Relaxed crystal structures

CrSn3P4 (P4/mmm), relaxed in r2SCAN+rVV10:
{"group": "P4/mmm", "cell": {"a": 3.823, "c": 10.836}, "sites": [["Cr", "1a", 0, 0, 0], ["Sn", "1b", 0, 0, 0.5], ["Sn", "2h", 0.5, 0.5, 0.2448], ["P", "1c", 0.5, 0.5, 0], ["P", "1d", 0.5, 0.5, 0.5], ["P", "2g", 0, 0, 0.2374]]}

CrSn3P4 (P2/c), relaxed in r2SCAN+rVV10:
{"group": "P2/c", "cell": {"a": 5.028, "b": 11.742, "c": 6.617, "beta": 116.54}, "sites": [["Cr", "2e", 0, 0.9196, 0.25], ["P", "4g", 0.2657, 0.0663, 0.1604], ["P", "4g", 0.2697, 0.242, 0.7028], ["Sn", "2e", 0, 0.2371, 0.25], ["Sn", "2e", 0, 0.5693, 0.25], ["Sn", "2f", 0.5, 0.4095, 0.25]]}

CrSn3P4 (P2/c), relaxed in r2SCAN+rVV10:
{"group": "P2/c", "cell": {"a": 5.769, "b": 10.447, "c": 6.266, "beta": 120.5}, "sites": [["Cr", "2e", 0, 0.1857, 0.25], ["Sn", "2e", 0, 0.4893, 0.25], ["Sn", "4g", 0.489, 0.3332, 0.0034], ["P", "4g", 0.1449, 0.1608, 0.6832], ["P", "4g", 0.3426, 0.0294, 0.3103]]}

CrSn3P4 (R-3m), relaxed in r2SCAN+rVV10:
{"group": "R-3m", "cell": {"a": 3.821, "c": 37.302}, "sites": [["Cr", "3a", 0, 0, 0], ["Sn", "3b", 0, 0, 0.5], ["Sn", "6c", 0, 0, 0.2544], ["P", "6c", 0, 0, 0.3683], ["P", "6c", 0, 0, 0.1243]]}

CrSn3P4 (P-1), relaxed in r2SCAN+rVV10:
{"group": "P-1", "cell": {"a": 5.193, "b": 57.385, "c": 5.956, "alpha": 88.5, "beta": 112.19, "gamma": 92.49}, "sites": [["Cr", "2i", 0.0048, 0.0133, 0.7571], ["Cr", "2i", 0.5633, 0.1062, 0.8191], ["Cr", "2i", 0.5409, 0.0806, 0.2466], ["Cr", "2i", 0.1079, 0.2009, 0.8144], ["Cr", "2i", 0.0974, 0.1742, 0.3099], ["P", "2i", 0.2843, 0.0161, 0.1851], ["P", "2i", 0.7407, 0.0159, 0.323], ["P", "2i", 0.2895, 0.0428, 0.6904], ["P", "2i", 0.7433, 0.0428, 0.8161], ["P", "2i", 0.8462, 0.1088, 0.2294], ["P", "2i", 0.307, 0.1079, 0.3824], ["P", "2i", 0.7962, 0.0788, 0.6826], ["P", "2i", 0.2573, 0.0779, 0.8397], ["P", "2i", 0.8481, 0.1352, 0.7547], ["P", "2i", 0.3051, 0.1354, 0.8736], ["P", "2i", 0.7993, 0.0517, 0.191], ["P", "2i", 0.2556, 0.0517, 0.3146], ["P", "2i", 0.3878, 0.2045, 0.2445], ["P", "2i", 0.8365, 0.2045, 0.3807], ["P", "2i", 0.3664, 0.171, 0.7381], ["P", "2i", 0.8187, 0.1709, 0.8843], ["P", "2i", 0.406, 0.2334, 0.7847], ["P", "2i", 0.8316, 0.2327, 0.8344], ["P", "2i", 0.3613, 0.1439, 0.2483], ["P", "2i", 0.8116, 0.1439, 0.3788], ["Sn", "2i", 0.1246, 0.2417, 0.3036], ["Sn", "2i", 0.4455, 0.2716, 1.0658], ["Sn", "2i", 0.8952, 0.2726, 0.6054], ["Sn", "2i", 0.4551, 0.3035, 0.6163], ["Sn", "2i", 0.5118, 0.3245, 0.1411], ["Sn", "2i", 0.9345, 0.3378, 0.8307], ["Sn", "2i", 0.0872, 0.3482, 0.3881], ["Sn", "2i", 0.678, 0.3881, 0.2219], ["Sn", "2i", 0.5895, 0.3794, 0.6936], ["Sn", "2i", 0.2158, 0.422, 0.5059], ["Sn", "2i", 0.629, 0.4444, 0.2592], ["Sn", "2i", 0.1092, 0.4102, 0.9682], ["Sn", "2i", 0.1725, 0.4772, 0.5711], ["Sn", "2i", 0.2923, 0.4897, 0.1165], ["Sn", "2i", 0.7666, 0.4548, 0.8088]]}

CrSn3P4 (P-3), relaxed in r2SCAN+rVV10:
{"group": "P-3", "cell": {"a": 8.552, "c": 10.762}, "sites": [["Cr", "1a", 0, 0, 0], ["Cr", "3e", 0.5, 0, 0], ["P", "2d", "1/3", "2/3", 0.0444], ["P", "2d", "1/3", "2/3", 0.2442], ["P", "6g", 0.264, 0.2349, 0.1138], ["P", "6g", 0.4028, 0.0982, 0.1808], ["Sn", "2d", "2/3", "1/3", 0.3192], ["Sn", "6g", 0.1657, 0.3312, 0.317], ["Sn", "1b", 0, 0, 0.5], ["Sn", "3f", 0.5, 0, 0.5]]}

CrP4 (P21/c), relaxed in r2SCAN+rVV10:
{"group": "P2_1/c", "cell": {"a": 4.777, "b": 4.735, "c": 7.168, "beta": 98.92}, "sites": [["Cr", "2a", 0, 0, 0], ["P", "4e", 0.219, 0.3032, 0.2475], ["P", "4e", 0.3804, 0.6447, 0.0879]]}

CrSn3P4 (P21), relaxed in r2SCAN+rVV10:
{"group": "P2_1", "cell": {"a": 4.698, "b": 4.67, "c": 85.186, "beta": 98.44}, "sites": [["Cr", "2a", -0.0013, 0.5076, 0.0212], ["Cr", "2a", -0.0041, 0.0077, 0.0636], ["Cr", "2a", -0.0065, 0.5078, 0.1059], ["Cr", "2a", -0.01, 0.0084, 0.1484], ["Cr", "2a", -0.0104, 0.5014, 0.1911], ["P", "2a", 0.7851, 0.8099, 0.0002], ["P", "2a", 0.6196, 0.1549, 0.0137], ["P", "2a", 0.3777, 0.8605, 0.0287], ["P", "2a", 0.2121, 0.2054, 0.0421], ["P", "2a", 0.7824, 0.7054, 0.0426], ["P", "2a", 0.6168, 0.3606, 0.056], ["P", "2a", 0.3751, 0.655, 0.0711], ["P", "2a", 0.2096, 0.3099, 0.0845], ["P", "2a", 0.7799, 0.8102, 0.085], ["P", "2a", 0.6144, 0.1551, 0.0984], ["P", "2a", 0.3725, 0.8607, 0.1135], ["P", "2a", 0.2075, 0.206, 0.1269], ["P", "2a", 0.7779, 0.7059, 0.1274], ["P", "2a", 0.6114, 0.3624, 0.1408], ["P", "2a", 0.3708, 0.6532, 0.1559], ["P", "2a", 0.2108, 0.3074, 0.1694], ["P", "2a", 0.7719, 0.8095, 0.1697], ["P", "2a", 0.6033, 0.1398, 0.1837], ["P", "2a", 0.3653, 0.8818, 0.1998], ["P", "2a", 0.235, 0.2333, 0.2138], ["Sn", "2a", 0.7197, 0.5288, 0.2193], ["Sn", "2a", 0.8342, 0.0002, 0.2419], ["Sn", "2a", 0.3822, -0.0658, 0.2609], ["Sn", "2a", 0.4116, 0.4337, 0.2803], ["Sn", "2a", -0.0377, 0.4448, 0.2993], ["Sn", "2a", 0.0177, -0.0557, 0.3185], ["Sn", "2a", 0.5683, -0.0568, 0.3375], ["Sn", "2a", 0.6183, 0.4431, 0.3567], ["Sn", "2a", 0.1689, 0.4436, 0.3757], ["Sn", "2a", 0.2203, -0.0564, 0.3949], ["Sn", "2a", 0.7709, -0.0562, 0.4139], ["Sn", "2a", 0.822, 0.4438, 0.4331], ["Sn", "2a", 0.3727, 0.444, 0.4522], ["Sn", "2a", 0.4238, -0.056, 0.4714], ["Sn", "2a", 0.9745, -0.056, 0.4904]]}

CrSn3P4 (P3), relaxed in r2SCAN+rVV10:
{"group": "P3", "cell": {"a": 8.204, "c": 9.184}, "sites": [["Sn", "1a", 0, 0, 0.98], ["Cr", "3d", 0.4977, -0.0268, -0.0389], ["P", "1b", "1/3", "2/3", 0.0628], ["P", "1b", "1/3", "2/3", 0.3012], ["P", "3d", 0.2848, 0.2491, 0.1216], ["P", "3d", 0.4127, 0.0855, 0.1794], ["Sn", "1c", "2/3", "1/3", 0.3519], ["Sn", "3d", 0.1488, 0.3095, 0.3607], ["P", "1c", "2/3", "1/3", 0.853], ["P", "3d", 0.1603, 0.3445, 0.8076], ["Sn", "1b", "1/3", "2/3", 0.6542], ["Sn", "3d", 0.3505, 0.1844, 0.6675]]}

CrSn3P4 (C2/m), relaxed in r2SCAN+rVV10:
{"group": "C2/m", "cell": {"a": 9.294, "b": 3.811, "c": 10.216, "beta": 102.16}, "sites": [["Cr", "2a", 0, 0, 0], ["P", "4i", 0.4331, 0, 0.1252], ["P", "4i", 0.222, 0, 0.1705], ["Sn", "4i", 0.6699, 0, 0.33], ["Sn", "2c", 0, 0, 0.5]]}

CrSn3P4 (P-3), relaxed in r2SCAN+rVV10:
{"group": "P-3", "cell": {"a": 8.658, "c": 22.67}, "sites": [["Sn", "2d", "1/3", "2/3", 0.0186], ["Sn", "6g", 0.7742, 0.6727, 0.0265], ["Sn", "2d", "1/3", "2/3", 0.1465], ["Sn", "6g", 0.8323, 0.6679, 0.1511], ["P", "2d", "2/3", "1/3", 0.1738], ["P", "2d", "2/3", "1/3", 0.2699], ["P", "6g", 0.5954, 0.9009, 0.2069], ["P", "6g", 0.7318, 0.7675, 0.2425], ["Cr", "2c", 0, 0, 0.2947], ["Cr", "6g", 0.5025, 0.0004, 0.2935], ["P", "2d", "1/3", "2/3", 0.3143], ["P", "2d", "1/3", "2/3", 0.4098], ["P", "6g", 0.265, 0.233, 0.3482], ["P", "6g", 0.4032, 0.0949, 0.3792], ["Sn", "2d", "2/3", "1/3", 0.4415], ["Sn", "6g", 0.1651, 0.3338, 0.4445]]}

CrSn3P4 (P1), relaxed in r2SCAN+rVV10:
{"group": "P1", "cell": {"a": 5.187, "b": 5.919, "c": 46.548, "alpha": 90.26, "beta": 93.19, "gamma": 115.7}, "sites": [["Cr", "1a", 0, 0, 0], ["Cr", "1a", 0.01, 0.8022, 0.6194], ["Cr", "1a", 0.0428, 0.5154, 0.5634], ["Cr", "1a", 0.3634, 0.7882, 0.5024], ["Cr", "1a", 0.3959, 0.5015, 0.4465], ["Cr", "1a", 0.4195, 0.326, 0.0639], ["Cr", "1a", 0.5228, 0.0789, 0.1182], ["Cr", "1a", 0.8963, 0.2297, 0.9477], ["Sn", "1a", 0.0934, 0.4237, 0.1871], ["Sn", "1a", 0.1253, 0.4315, 0.2542], ["Sn", "1a", 0.1674, 0.4546, 0.3199], ["Sn", "1a", 0.1951, 0.8314, 0.6795], ["Sn", "1a", 0.2111, 0.4737, 0.3864], ["Sn", "1a", 0.2366, 0.8475, 0.746], ["Sn", "1a", 0.2778, 0.8694, 0.8119], ["Sn", "1a", 0.314, 0.88, 0.8786], ["Sn", "1a", 0.4142, 0.0826, 0.1785], ["Sn", "1a", 0.4532, 0.0998, 0.2448], ["Sn", "1a", 0.4976, 0.1219, 0.3104], ["Sn", "1a", 0.5302, 0.5019, 0.6863], ["Sn", "1a", 0.5404, 0.1243, 0.3772], ["Sn", "1a", 0.5707, 0.5109, 0.7516], ["Sn", "1a", 0.6144, 0.5358, 0.8146], ["Sn", "1a", 0.6531, 0.5586, 0.8793], ["Sn", "1a", 0.7579, 0.7479, 0.1865], ["Sn", "1a", 0.7889, 0.7662, 0.2514], ["Sn", "1a", 0.8329, 0.7903, 0.3145], ["Sn", "1a", 0.8651, 0.1792, 0.6887], ["Sn", "1a", 0.8756, 0.8021, 0.3796], ["Sn", "1a", 0.9056, 0.1785, 0.7556], ["Sn", "1a", 0.9513, 0.2021, 0.821], ["Sn", "1a", 0.9973, 0.2234, 0.888], ["P", "1a", 0.0417, 0.9242, 0.9513], ["P", "1a", 0.0598, 0.7663, 0.1153], ["P", "1a", 0.1484, 0.4871, 0.6138], ["P", "1a", 0.1554, 0.6954, 0.0094], ["P", "1a", 0.1827, 0.2019, 0.5554], ["P", "1a", 0.2233, 0.1015, 0.5104], ["P", "1a", 0.2576, 0.8165, 0.452], ["P", "1a", 0.2658, 0.6329, 0.0546], ["P", "1a", 0.353, 0.5425, 0.9496], ["P", "1a", 0.3753, 0.3886, 0.1137], ["P", "1a", 0.4357, 0.9279, 0.9352], ["P", "1a", 0.4672, 0.3121, 0.0124], ["P", "1a", 0.4697, 0.1116, 0.6162], ["P", "1a", 0.4932, 0.821, 0.5536], ["P", "1a", 0.5073, 0.4788, 0.4956], ["P", "1a", 0.5261, 0.186, 0.4332], ["P", "1a", 0.5411, 0.679, 0.9942], ["P", "1a", 0.5612, 0.5033, 0.6296], ["P", "1a", 0.5726, 0.0201, 0.0693], ["P", "1a", 0.5918, 0.2014, 0.571], ["P", "1a", 0.6696, 0.772, 0.131], ["P", "1a", 0.7466, 0.5343, 0.9347], ["P", "1a", 0.8142, 0.1022, 0.4949], ["P", "1a", 0.8447, 0.8004, 0.4362], ["P", "1a", 0.8483, 0.3037, 0.9945], ["P", "1a", 0.8797, 0.1177, 0.6326], ["P", "1a", 0.8809, 0.6469, 0.0703], ["P", "1a", 0.8988, 0.8247, 0.5702], ["P", "1a", 0.9131, 0.4827, 0.5122], ["P", "1a", 0.9362, 0.1919, 0.4496], ["P", "1a", 0.9548, 0.0147, 0.0516], ["P", "1a", 0.9847, 0.3837, 0.1299]]}

CrSn3P4 (P-1), relaxed in r2SCAN+rVV10:
{"group": "P-1", "cell": {"a": 5.184, "b": 5.907, "c": 58.138, "alpha": 91.65, "beta": 93.16, "gamma": 115.65}, "sites": [["Cr", "2i", 0.9856, 0.1419, 0.0219], ["Cr", "2i", 0.6485, 0.8605, 0.074], ["Cr", "2i", 0.6203, 0.1297, 0.116], ["Cr", "2i", 0.2803, 0.846, 0.168], ["Cr", "2i", 0.2533, 0.1381, 0.2113], ["P", "2i", 0.8451, 0.4556, 0.0298], ["P", "2i", 0.5417, 0.8428, 0.0324], ["P", "2i", 0.1337, 0.8333, 0.0179], ["P", "2i", 0.4382, 0.4569, 0.0177], ["P", "2i", 0.791, 0.5496, 0.0661], ["P", "2i", 0.094, 0.1605, 0.0632], ["P", "2i", 0.2004, 0.5463, 0.0775], ["P", "2i", 0.5019, 0.1663, 0.0776], ["P", "2i", 0.4794, 0.4415, 0.1242], ["P", "2i", 0.1742, 0.8295, 0.1269], ["P", "2i", 0.767, 0.8237, 0.1123], ["P", "2i", 0.0699, 0.4441, 0.1127], ["P", "2i", 0.4246, 0.5341, 0.1606], ["P", "2i", 0.7259, 0.1468, 0.1577], ["P", "2i", 0.8298, 0.5303, 0.1731], ["P", "2i", 0.1344, 0.1567, 0.172], ["P", "2i", 0.3949, 0.8238, 0.2078], ["P", "2i", 0.7153, 0.4478, 0.2093], ["P", "2i", 0.808, 0.8425, 0.2206], ["P", "2i", 0.1259, 0.4555, 0.2222], ["Sn", "2i", 0.4437, 0.1792, 0.2605], ["Sn", "2i", 0.7802, 0.8495, 0.2665], ["Sn", "2i", 0.1152, 0.526, 0.2672], ["Sn", "2i", 0.4974, 0.2154, 0.3144], ["Sn", "2i", 0.8344, 0.886, 0.3192], ["Sn", "2i", 0.1676, 0.5506, 0.3197], ["Sn", "2i", 0.5446, 0.2506, 0.3679], ["Sn", "2i", 0.8807, 0.9181, 0.3704], ["Sn", "2i", 0.2133, 0.5831, 0.371], ["Sn", "2i", 0.5928, 0.2825, 0.4209], ["Sn", "2i", 0.9277, 0.9505, 0.4223], ["Sn", "2i", 0.262, 0.6196, 0.4228], ["Sn", "2i", 0.6417, 0.3161, 0.4729], ["Sn", "2i", 0.9758, 0.9837, 0.4739], ["Sn", "2i", 0.3091, 0.6492, 0.4746]]}
